Relaxed structures from a DFT study of atomic H adsorbed on Al-terminated θ-CuAl2(001) precovered with 10.9 N per nm²

They can include metastable forms and reference structures, such as a clean host or a free molecule. Learned potentials proposed many of the starting structures, and made any amorphous part.

A slab (Al64Cu24HN16), relaxed in rev-vdW-DF2 with the first 48 atoms held:
105
Lattice="12.0884 0 0 0 12.0884 0 0 0 22.5" pbc="T T F"
Al 3.979 0.957 6
Al 10.023 0.957 6
Al 0.957 2.065 6
Al 7.001 2.065 6
Al 5.088 3.979 6
Al 11.132 3.979 6
Al 2.065 5.088 6
Al 8.11 5.088 6
Al 3.979 7.001 6
Al 10.023 7.001 6
Al 0.957 8.11 6
Al 7.001 8.11 6
Al 5.088 10.023 6
Al 11.132 10.023 6
Al 2.065 11.132 6
Al 8.11 11.132 6
Cu 0 0 7.218
Cu 6.044 0 7.218
Cu 3.022 3.022 7.218
Cu 9.066 3.022 7.218
Cu 0 6.044 7.218
Cu 6.044 6.044 7.218
Cu 3.022 9.066 7.218
Cu 9.066 9.066 7.218
Al 2.065 0.957 8.435
Al 8.11 0.957 8.435
Al 5.088 2.065 8.435
Al 11.132 2.065 8.435
Al 0.957 3.979 8.435
Al 7.001 3.979 8.435
Al 3.979 5.088 8.435
Al 10.023 5.088 8.435
Al 2.065 7.001 8.435
Al 8.11 7.001 8.435
Al 5.088 8.11 8.435
Al 11.132 8.11 8.435
Al 0.957 10.023 8.435
Al 7.001 10.023 8.435
Al 3.979 11.132 8.435
Al 10.023 11.132 8.435
Cu 0 0 9.653
Cu 6.044 0 9.653
Cu 3.022 3.022 9.653
Cu 9.066 3.022 9.653
Cu 0 6.044 9.653
Cu 6.044 6.044 9.653
Cu 3.022 9.066 9.653
Cu 9.066 9.066 9.653
Al 3.862 0.871 10.706
Al 9.9 0.859 10.703
Al 5.198 3.874 10.695
Al 11.255 3.886 10.704
Al 3.853 6.923 10.702
Al 9.93 6.882 10.657
Al 11.229 9.926 10.722
Al 5.185 9.96 10.719
Al 7.016 8.042 10.881
Al 1.073 1.947 10.981
Al 7.112 1.959 10.972
Al 1.96 4.978 10.973
Al 7.995 4.958 10.967
Al 1.054 8.007 10.963
Al 1.951 11.025 10.972
Al 7.995 11.009 10.969
Cu 3.264 2.999 12.033
Cu 9.313 2.99 12.034
Cu 5.751 5.977 12.028
Cu 11.838 6.018 12.038
Cu 3.25 9.046 12.036
Cu 9.303 8.98 12.043
Cu 5.808 12.076 12.039
Cu 11.841 12.061 12.031
H 8.033 7.756 12.316
Al 11.346 1.874 13.941
Al 3.752 4.898 13.928
Al 3.749 10.944 13.936
Al 5.3 1.877 13.954
N 3.727 2.914 14.011
N 9.772 2.913 14.01
Al 9.791 4.9 13.972
N 5.328 5.946 14.007
N 11.369 5.938 14.014
Al 5.294 7.93 13.996
Al 11.337 7.924 13.973
N 3.719 8.961 14.01
Al 9.795 10.937 13.995
N 5.323 11.984 14.011
N 11.366 11.979 14.01
N 9.778 8.975 14.051
Al 2.198 1.791 14.16
Al 8.243 1.792 14.176
Al 0.808 4.812 14.167
Al 6.857 4.817 14.183
Al 2.197 7.832 14.165
Al 8.23 7.843 14.177
Al 0.808 10.855 14.161
Al 6.845 10.857 14.207
N 0.726 2.915 14.332
N 6.77 2.915 14.342
N 2.283 5.935 14.327
N 0.729 8.956 14.332
N 2.279 11.981 14.327
N 8.327 5.932 14.38
N 6.754 8.969 14.396
N 8.323 11.98 14.354

A slab (Al64Cu24HN16), relaxed in rev-vdW-DF2 with the first 48 atoms held:
105
Lattice="12.0884 0 0 0 12.0884 0 0 0 22.5" pbc="T T F"
Al 3.979 0.957 6
Al 10.023 0.957 6
Al 0.957 2.065 6
Al 7.001 2.065 6
Al 5.088 3.979 6
Al 11.132 3.979 6
Al 2.065 5.088 6
Al 8.11 5.088 6
Al 3.979 7.001 6
Al 10.023 7.001 6
Al 0.957 8.11 6
Al 7.001 8.11 6
Al 5.088 10.023 6
Al 11.132 10.023 6
Al 2.065 11.132 6
Al 8.11 11.132 6
Cu 0 0 7.218
Cu 6.044 0 7.218
Cu 3.022 3.022 7.218
Cu 9.066 3.022 7.218
Cu 0 6.044 7.218
Cu 6.044 6.044 7.218
Cu 3.022 9.066 7.218
Cu 9.066 9.066 7.218
Al 2.065 0.957 8.435
Al 8.11 0.957 8.435
Al 5.088 2.065 8.435
Al 11.132 2.065 8.435
Al 0.957 3.979 8.435
Al 7.001 3.979 8.435
Al 3.979 5.088 8.435
Al 10.023 5.088 8.435
Al 2.065 7.001 8.435
Al 8.11 7.001 8.435
Al 5.088 8.11 8.435
Al 11.132 8.11 8.435
Al 0.957 10.023 8.435
Al 7.001 10.023 8.435
Al 3.979 11.132 8.435
Al 10.023 11.132 8.435
Cu 0 0 9.653
Cu 6.044 0 9.653
Cu 3.022 3.022 9.653
Cu 9.066 3.022 9.653
Cu 0 6.044 9.653
Cu 6.044 6.044 9.653
Cu 3.022 9.066 9.653
Cu 9.066 9.066 9.653
Al 3.856 0.837 10.686
Al 9.9 0.863 10.705
Al 5.219 3.868 10.71
Al 11.221 3.869 10.706
Al 9.899 6.913 10.7
Al 3.947 6.992 10.674
Al 5.2 9.938 10.71
Al 11.216 9.957 10.707
Al 1.062 1.931 10.99
Al 7.113 1.943 10.979
Al 1.813 4.816 10.992
Al 8.017 4.966 10.97
Al 0.998 8.047 10.962
Al 7.105 8.009 10.973
Al 1.935 11.02 10.983
Al 7.995 11.017 10.98
H 2.975 5.94 11.6
Cu 3.281 2.918 12.032
Cu 9.294 2.974 12.037
Cu 5.86 6.011 12.032
Cu 11.821 6.005 12.032
Cu 9.29 9.028 12.033
Cu 3.233 9.061 12.028
Cu 5.795 12.054 12.033
Cu 11.833 12.062 12.037
Al 11.325 1.845 13.946
Al 9.776 4.868 13.947
Al 5.282 7.889 13.92
Al 3.73 10.914 13.933
Al 9.777 10.911 13.938
Al 5.284 1.841 13.951
N 3.71 2.881 14.017
N 9.752 2.885 14.013
Al 3.739 4.854 13.978
N 5.306 5.9 13.986
N 11.347 5.91 14.009
Al 11.324 7.888 13.95
N 3.707 8.927 13.999
N 9.752 8.928 14.008
N 11.351 11.949 14.008
N 5.307 11.951 14.004
Al 0.788 4.78 14.139
Al 2.176 1.757 14.162
Al 8.225 1.759 14.162
Al 6.837 4.776 14.164
Al 2.179 7.805 14.154
Al 8.221 7.804 14.158
Al 0.791 10.826 14.172
Al 6.833 10.825 14.164
N 0.706 2.883 14.332
N 6.751 2.881 14.338
N 2.266 5.902 14.317
N 8.305 5.905 14.336
N 0.706 8.926 14.336
N 6.748 8.928 14.326
N 2.263 11.949 14.342
N 8.307 11.949 14.331

A slab (Al64Cu24HN16), relaxed in rev-vdW-DF2 with the first 48 atoms held:
105
Lattice="12.0884 0 0 0 12.0884 0 0 0 22.5" pbc="T T F"
Al 3.979 0.957 6
Al 10.023 0.957 6
Al 0.957 2.065 6
Al 7.001 2.065 6
Al 5.088 3.979 6
Al 11.132 3.979 6
Al 2.065 5.088 6
Al 8.11 5.088 6
Al 3.979 7.001 6
Al 10.023 7.001 6
Al 0.957 8.11 6
Al 7.001 8.11 6
Al 5.088 10.023 6
Al 11.132 10.023 6
Al 2.065 11.132 6
Al 8.11 11.132 6
Cu 0 0 7.218
Cu 6.044 0 7.218
Cu 3.022 3.022 7.218
Cu 9.066 3.022 7.218
Cu 0 6.044 7.218
Cu 6.044 6.044 7.218
Cu 3.022 9.066 7.218
Cu 9.066 9.066 7.218
Al 2.065 0.957 8.435
Al 8.11 0.957 8.435
Al 5.088 2.065 8.435
Al 11.132 2.065 8.435
Al 0.957 3.979 8.435
Al 7.001 3.979 8.435
Al 3.979 5.088 8.435
Al 10.023 5.088 8.435
Al 2.065 7.001 8.435
Al 8.11 7.001 8.435
Al 5.088 8.11 8.435
Al 11.132 8.11 8.435
Al 0.957 10.023 8.435
Al 7.001 10.023 8.435
Al 3.979 11.132 8.435
Al 10.023 11.132 8.435
Cu 0 0 9.653
Cu 6.044 0 9.653
Cu 3.022 3.022 9.653
Cu 9.066 3.022 9.653
Cu 0 6.044 9.653
Cu 6.044 6.044 9.653
Cu 3.022 9.066 9.653
Cu 9.066 9.066 9.653
Al 9.886 0.847 10.691
Al 3.849 0.867 10.699
Al 5.191 3.925 10.738
Al 11.248 3.874 10.708
Al 3.885 6.917 10.715
Al 9.919 6.913 10.69
Al 11.274 9.929 10.69
Al 5.175 9.95 10.715
Al 8.03 4.953 10.936
Al 7.067 8.083 10.855
Al 1.065 1.94 10.98
Al 7.08 1.974 10.959
Al 1.962 4.98 10.973
Al 1.07 7.981 10.977
Al 1.951 11.013 10.98
Al 7.968 11.001 10.989
Cu 3.247 2.984 12.032
Cu 9.292 2.961 12.031
Cu 11.829 6.001 12.033
Cu 3.248 9.018 12.041
Cu 9.35 9.071 12.015
Cu 5.779 12.071 12.042
Cu 11.817 12.051 12.031
Cu 5.874 6.074 12.055
H 7.198 7.273 12.396
Al 11.281 1.842 13.947
Al 3.687 4.873 13.94
Al 11.261 7.884 13.943
Al 3.68 10.918 13.937
Al 9.719 10.915 13.928
Al 5.234 1.85 13.966
N 3.663 2.889 14.019
N 9.709 2.884 14.012
Al 9.726 4.866 13.969
N 5.26 5.914 14.023
N 11.303 5.903 13.998
Al 5.219 7.901 14.044
N 3.647 8.934 14.031
N 9.683 8.919 13.99
N 5.256 11.958 14.01
N 11.298 11.952 14
Al 2.132 1.764 14.147
Al 8.139 7.799 14.146
Al 8.178 1.766 14.169
Al 0.741 4.78 14.17
Al 6.785 4.784 14.219
Al 2.117 7.808 14.151
Al 0.734 10.825 14.166
Al 6.776 10.831 14.216
N 0.66 2.885 14.331
N 2.213 5.909 14.327
N 0.643 8.928 14.325
N 2.208 11.953 14.322
N 8.255 11.955 14.339
N 6.705 2.886 14.353
N 8.265 5.894 14.392
N 6.687 8.947 14.409

A slab (Al64Cu24HN16), relaxed in rev-vdW-DF2 with the first 48 atoms held:
105
Lattice="12.0884 0 0 0 12.0884 0 0 0 22.5" pbc="T T F"
Al 3.979 0.957 6
Al 10.023 0.957 6
Al 0.957 2.065 6
Al 7.001 2.065 6
Al 5.088 3.979 6
Al 11.132 3.979 6
Al 2.065 5.088 6
Al 8.11 5.088 6
Al 3.979 7.001 6
Al 10.023 7.001 6
Al 0.957 8.11 6
Al 7.001 8.11 6
Al 5.088 10.023 6
Al 11.132 10.023 6
Al 2.065 11.132 6
Al 8.11 11.132 6
Cu 0 0 7.218
Cu 6.044 0 7.218
Cu 3.022 3.022 7.218
Cu 9.066 3.022 7.218
Cu 0 6.044 7.218
Cu 6.044 6.044 7.218
Cu 3.022 9.066 7.218
Cu 9.066 9.066 7.218
Al 2.065 0.957 8.435
Al 8.11 0.957 8.435
Al 5.088 2.065 8.435
Al 11.132 2.065 8.435
Al 0.957 3.979 8.435
Al 7.001 3.979 8.435
Al 3.979 5.088 8.435
Al 10.023 5.088 8.435
Al 2.065 7.001 8.435
Al 8.11 7.001 8.435
Al 5.088 8.11 8.435
Al 11.132 8.11 8.435
Al 0.957 10.023 8.435
Al 7.001 10.023 8.435
Al 3.979 11.132 8.435
Al 10.023 11.132 8.435
Cu 0 0 9.653
Cu 6.044 0 9.653
Cu 3.022 3.022 9.653
Cu 9.066 3.022 9.653
Cu 0 6.044 9.653
Cu 6.044 6.044 9.653
Cu 3.022 9.066 9.653
Cu 9.066 9.066 9.653
Al 3.858 0.876 10.704
Al 9.892 0.855 10.696
Al 5.193 3.88 10.706
Al 11.219 3.917 10.721
Al 3.869 6.917 10.699
Al 9.858 6.884 10.682
Al 5.205 9.921 10.706
Al 11.243 9.947 10.697
Al 1.097 8.013 10.929
Al 7.096 1.949 10.97
Al 1.034 1.975 10.961
Al 1.962 5 10.976
Al 7.99 4.965 10.986
Al 7.114 7.978 10.981
Al 1.956 11.022 10.965
Al 7.976 11.025 10.976
Cu 3.224 2.993 12.028
Cu 9.289 2.967 12.038
Cu 5.789 5.998 12.03
Cu 3.249 9.029 12.029
Cu 9.259 9.071 12.044
Cu 5.784 12.043 12.031
Cu 11.832 12.059 12.036
Cu 11.82 6.033 12.059
H 11.013 7.564 12.088
Al 5.261 1.834 13.94
Al 3.709 4.855 13.918
Al 5.253 7.877 13.943
Al 3.711 10.9 13.933
Al 11.308 1.829 13.969
N 3.688 2.871 14.002
N 9.733 2.866 14.021
Al 9.764 4.845 14.004
N 5.284 5.897 13.995
Al 11.283 7.863 13.956
N 3.681 8.916 14.004
N 9.715 8.932 14.043
Al 9.753 10.9 13.98
N 5.283 11.943 14.002
N 11.33 11.939 14.009
N 11.336 5.859 14.09
Al 2.163 1.745 14.163
Al 8.201 1.75 14.17
Al 0.766 4.763 14.24
Al 6.812 4.774 14.161
Al 2.15 7.792 14.152
Al 8.197 7.803 14.18
Al 0.765 10.805 14.165
Al 6.81 10.816 14.162
N 6.73 2.876 14.328
N 2.243 5.891 14.328
N 8.286 5.896 14.339
N 0.675 8.909 14.321
N 6.718 8.919 14.332
N 2.238 11.934 14.321
N 8.282 11.943 14.346
N 0.692 2.864 14.359
